Relaxed surfaces of Cd4Ta2O9 (P-3c1)

Miller indices refer to the conventional cell with roughly a = 5.5 Å, c = 14.8 Å. A slab's termination, or an adsorbate's site, needn't be the most stable one. Unless it was free, the lattice is the bulk crystal's, which may come from another functional.

A (10-10) slab (24 Cd, 54 O and 12 Ta atoms), relaxed in r2SCAN:
90
Lattice="5.5538 0 0 0 14.6166 0 0 0 27.726" pbc="T T F"
O 3.789 5.981 7.507
O 1.765 13.289 7.507
O 4.146 1.419 7.647
Cd 0.219 2.978 7.648
O 1.408 8.727 7.647
Cd 5.335 10.287 7.648
O 2.224 3.608 7.739
Cd 0.014 7.07 7.675
O 3.329 10.916 7.739
Cd 5.539 14.378 7.675
O 1.266 1.252 8.895
Ta 2.929 5.173 8.924
O 4.288 8.561 8.895
Ta 2.625 12.481 8.924
Ta 2.962 2.098 9.029
Ta 2.592 9.406 9.029
O 4.373 3.669 9.109
O 1.197 5.952 9.137
O 1.181 10.977 9.109
O 4.357 13.26 9.137
O 2.171 3.581 10.286
O 3.383 10.889 10.286
O 3.823 6.002 10.447
O 1.731 13.31 10.447
O 3.642 1.244 10.592
O 1.912 8.552 10.592
Cd 0.091 0.307 10.692
Cd 0.158 4.445 10.688
Cd 5.463 7.615 10.692
Cd 5.396 11.754 10.688
Cd 2.781 6.957 12.234
Cd 2.773 14.266 12.234
Cd 2.845 2.908 12.251
O 0.76 6.024 12.307
Cd 2.709 10.217 12.251
O 4.794 13.333 12.307
O 1.057 1.277 12.463
O 4.497 8.586 12.463
O 4.899 3.648 12.598
O 0.654 10.957 12.598
O 3.892 1.288 13.716
O 1.661 8.596 13.716
Ta 0.044 2.107 13.847
Ta 5.51 9.415 13.847
O 1.524 3.654 13.863
Ta 0.044 5.201 13.879
O 4.03 10.962 13.863
Ta 5.51 12.51 13.879
O 3.892 6.021 14.01
O 1.661 13.329 14.01
O 4.899 3.66 15.128
O 0.654 10.968 15.128
O 1.057 6.031 15.263
O 4.497 13.339 15.263
O 0.76 1.284 15.419
O 4.794 8.592 15.419
Cd 2.781 0.351 15.492
Cd 2.845 4.4 15.475
Cd 2.773 7.659 15.492
Cd 2.709 11.708 15.475
Cd 0.158 2.863 17.038
Cd 0.091 7.001 17.034
Cd 5.396 10.171 17.038
Cd 5.463 14.31 17.034
O 3.642 6.064 17.134
O 1.912 13.373 17.134
O 3.823 1.306 17.279
O 1.731 8.615 17.279
O 2.171 3.728 17.44
O 3.383 11.036 17.44
O 1.197 1.356 18.589
O 4.373 3.64 18.617
O 4.357 8.665 18.589
O 1.181 10.948 18.617
Ta 2.962 5.211 18.697
Ta 2.592 12.519 18.697
Ta 2.929 2.136 18.802
O 1.266 6.056 18.831
Ta 2.625 9.444 18.802
O 4.288 13.364 18.831
O 2.224 3.701 19.987
O 3.329 11.009 19.987
Cd 0.014 0.239 20.051
Cd 0.219 4.33 20.078
O 4.146 5.89 20.079
Cd 5.539 7.547 20.051
Cd 5.335 11.638 20.078
O 1.408 13.198 20.079
O 3.789 1.327 20.219
O 1.765 8.635 20.219

A (10-11) slab (24 Cd, 54 O and 12 Ta atoms), relaxed in r2SCAN with the first 46 atoms held:
90
Lattice="5.5538 0 0 2.7769 15.3876 0 0 0 30.4835" pbc="T T F"
O 6.875 8.91 11.815
O 3.759 14.041 12.019
Cd 2.777 0.26 12.345
Cd 5.554 5.232 12.293
Ta 2.777 10.385 12.301
O 2.046 6.172 12.552
O 4.49 11.116 12.694
O 4.826 0.858 12.902
O 3.505 8.516 13.013
O 6.618 13.646 13.221
O 0.731 3.202 13.363
Cd 2.777 4.142 13.622
Cd 5.554 9.114 13.57
Ta 2.777 14.377 13.614
O 7.349 10.72 13.896
O 1.456 0.464 14.1
O 4.572 5.596 14.303
Ta 5.554 1.939 14.585
Cd 2.777 7.202 14.629
Cd 5.554 12.174 14.577
O 3.508 13.114 14.836
O 3.841 2.67 14.978
O 6.282 7.8 15.186
O 4.826 0.07 15.297
O 1.713 5.2 15.505
O 4.823 10.144 15.647
Cd 2.777 0.668 15.855
Ta 5.554 5.931 15.899
Cd 2.777 11.084 15.906
O 0.982 2.275 16.18
O 4.098 7.406 16.384
O 6.536 12.538 16.588
Cd 2.777 3.729 16.862
Ta 5.554 8.881 16.869
Cd 2.777 14.144 16.913
O 4.823 4.669 17.121
O 7.266 9.612 17.262
O 4.826 14.743 17.471
O 6.282 7.012 17.582
O 3.841 12.142 17.79
O 3.508 1.698 17.931
Cd 2.777 7.61 18.139
Cd 5.554 2.638 18.191
Ta 5.554 12.873 18.183
O 4.572 9.217 18.465
O 7.01 14.348 18.668
O 3.841 0.082 7.555
Cd 5.586 1.267 7.875
O 1.953 2.133 8.344
O 3.916 14.767 8.699
O 3.724 4.507 8.8
Ta 2.747 0.346 9.009
Cd 5.536 5.49 9.263
O 4.241 1.789 9.584
O 1.488 7.12 9.791
Ta 2.862 3.297 9.901
Cd 2.714 13.696 10.086
Cd 5.444 8.627 10.216
O 6.22 14.368 10.279
O 1.164 4.09 10.402
O 3.478 9.262 10.597
O 2.044 1.43 10.737
O 4.379 6.653 10.892
O 7.622 11.695 11.12
Cd 5.607 2.183 11.284
Ta 2.679 7.433 11.266
Cd 5.589 12.611 11.478
O 3.764 3.707 11.578
O 1.789 4.163 18.906
Cd 2.742 10.647 19.006
Ta 2.875 0.437 19.217
Cd 5.501 5.688 19.199
O 6.263 11.563 19.364
O 1.175 1.218 19.592
O 3.509 6.441 19.747
O 4.853 13.996 19.887
O 4.39 3.78 20.081
O 2.11 8.89 20.205
Cd 2.886 14.631 20.268
Cd 5.617 9.562 20.397
Ta 2.692 4.574 20.582
O 4.066 0.751 20.692
O 1.313 6.081 20.899
Cd 5.572 2.381 21.221
Ta 2.807 7.525 21.474
O 1.83 3.364 21.683
O 4.415 8.491 21.785
O 3.601 5.738 22.14
Cd 5.522 6.604 22.608
O 1.712 7.789 22.929

A (10-13) slab (24 Cd, 54 O and 12 Ta atoms), relaxed in r2SCAN with the first 37 atoms held:
90
Lattice="5.5538 0 0 2.7769 20.539 0 0 0 27.0836" pbc="T T F"
Cd 5.554 2.727 11.327
O 4.098 7.801 11.83
O 6.618 14.797 11.774
Cd 2.777 19.162 11.782
O 1.064 0.806 11.887
Cd 5.554 16.979 11.879
Cd 5.554 12.875 12.334
O 4.823 10.581 12.388
Ta 2.777 15.276 12.451
O 1.795 3.727 12.584
O 7.603 17.267 12.645
O 6.282 6.916 12.728
O 6.536 20.456 12.788
Ta 5.554 8.906 12.921
Cd 2.777 11.307 13.039
O 3.508 13.602 12.984
O 4.49 2.838 13.485
Cd 2.777 7.203 13.493
O 4.233 16.381 13.542
Cd 5.554 5.02 13.591
O 1.713 9.386 13.599
Cd 5.554 0.916 14.045
O 3.508 19.161 14.1
Ta 2.777 3.317 14.162
O 6.536 12.307 14.296
O 3.505 5.308 14.356
O 7.603 15.496 14.439
O 4.572 8.497 14.499
Ta 2.777 17.486 14.633
O 2.046 1.643 14.695
Cd 5.554 19.887 14.75
O 3.841 11.418 15.197
Cd 5.554 15.783 15.204
O 1.321 4.422 15.253
Cd 2.777 13.6 15.302
O 6.618 17.966 15.31
Cd 2.777 9.496 15.756
O 6.586 19.067 7.62
O 6.898 11.584 8.429
O 3.915 17.916 8.385
Cd 2.825 19.925 8.371
O 2.275 14.08 9.004
Cd 2.834 16.154 8.977
Ta 5.561 18.568 9.058
O 4.566 7.071 9.231
O 1.922 0.02 9.265
O 3.474 10.381 9.518
O 6.306 16.852 9.541
Ta 2.651 12.176 9.574
Cd 5.747 14.487 9.627
Cd 5.569 10.604 9.826
Cd 2.869 8.352 9.958
O 1.74 6.128 10.061
O 4.536 12.798 10.064
O 7.001 19.811 10.159
O 3.466 2.128 10.705
Cd 2.883 4.465 10.729
Ta 5.607 6.744 10.666
O 6.333 8.684 10.905
O 3.807 15.709 10.96
Ta 2.783 0.382 11.073
O 4.847 18.845 11.08
O 4.956 4.905 11.227
O 1.753 11.969 11.216
Ta 5.583 11.84 15.893
O 4.494 0.423 15.985
O 2.16 7.332 16.018
O 4.833 13.94 16.108
O 3.609 3.489 16.235
Cd 5.609 7.793 16.268
O 3.743 17.194 16.299
Ta 2.806 5.53 16.38
O 6.263 10.137 16.372
O 7.02 12.956 16.948
Cd 2.555 1.774 16.953
O 4.517 6.068 17.005
O 4.579 19.976 16.963
Cd 5.597 3.988 17.124
Ta 0.056 0.025 17.409
Cd 5.77 18.1 17.413
O 6.235 15.885 17.616
O 1.842 4.997 17.836
Cd 2.799 15.939 17.775
O 4.757 12.153 17.895
O 0.481 1.757 18.007
Ta 5.577 14.007 18.121
O 7.395 19.363 18.379
Cd 2.846 12.609 18.717
O 3.985 14.662 18.91
O 6.703 13.594 19.513

A (01-12) slab (24 Cd, 54 O and 12 Ta atoms), relaxed in r2SCAN with the first 30 atoms held:
90
Lattice="5.5538 0 0 0 17.498 0 0 0 28.1403" pbc="T T F"
O 3.508 4.572 12.655
O 4.823 13.321 12.655
O 4.49 1.651 12.888
O 3.841 10.4 12.888
O 4.826 7.648 13.017
O 3.505 16.397 13.017
Cd 2.777 6.839 13.139
Cd 0 15.588 13.139
Ta 2.777 0.889 13.216
Cd 0 3.785 13.23
Ta 0 9.638 13.216
Cd 2.777 12.534 13.23
O 1.795 2.347 13.946
O 0.982 11.096 13.946
O 1.456 8.341 14.07
O 1.321 17.09 14.07
O 0.982 5.585 14.195
O 1.795 14.334 14.195
Cd 2.777 4.148 14.91
Ta 0 7.044 14.924
Cd 0 12.897 14.91
Ta 2.777 15.793 14.924
Cd 0 1.093 15.001
Cd 2.777 9.842 15.001
O 3.505 0.285 15.123
O 4.826 9.034 15.123
O 3.841 6.281 15.252
O 4.49 15.03 15.252
O 4.823 3.36 15.485
O 3.508 12.109 15.485
O 3.251 7.202 7.399
O 5.08 15.951 7.399
O 1.826 5.114 9.004
Ta 2.582 7.042 8.986
O 0.955 8.048 9.008
O 0.951 13.863 9.004
Ta 0.195 15.791 8.986
O 1.822 16.797 9.008
Cd 5.436 4.32 9.187
Cd 2.895 13.069 9.187
Cd 2.995 1.057 9.32
Cd 5.336 9.806 9.32
O 3.749 3.034 9.912
O 4.582 11.783 9.912
O 4.039 5.778 9.993
O 3.611 8.508 9.972
O 4.292 14.527 9.993
O 4.72 17.257 9.972
Ta 2.668 4.516 10.891
Cd 5.438 7.233 10.919
Ta 0.109 13.265 10.891
Cd 2.892 15.982 10.919
Cd 0.057 1.424 11.012
Cd 2.72 10.173 11.012
O 1.052 3.483 11.132
O 1.725 12.232 11.132
O 1.824 6.237 11.29
O 0.953 14.986 11.29
O 2.11 0.758 11.467
O 0.667 9.507 11.467
O 0.667 7.175 16.674
O 2.11 15.924 16.674
O 0.953 1.695 16.851
O 1.824 10.444 16.851
O 1.725 4.449 17.009
O 1.052 13.198 17.009
Cd 2.72 6.508 17.128
Cd 0.057 15.257 17.128
Cd 2.892 0.699 17.222
Ta 0.109 3.417 17.249
Cd 5.438 9.448 17.222
Ta 2.668 12.166 17.249
O 4.292 2.154 18.148
O 4.039 10.903 18.148
O 4.582 4.898 18.229
O 3.611 8.174 18.168
O 3.749 13.647 18.229
O 4.72 16.923 18.168
Cd 5.336 6.875 18.82
Cd 2.995 15.624 18.82
Cd 2.895 3.612 18.953
Cd 5.436 12.361 18.953
O 0.951 2.818 19.136
O 0.955 8.633 19.132
O 1.826 11.567 19.136
O 1.822 17.382 19.132
Ta 0.195 0.89 19.154
Ta 2.582 9.639 19.154
O 5.08 0.731 20.741
O 3.251 9.48 20.741
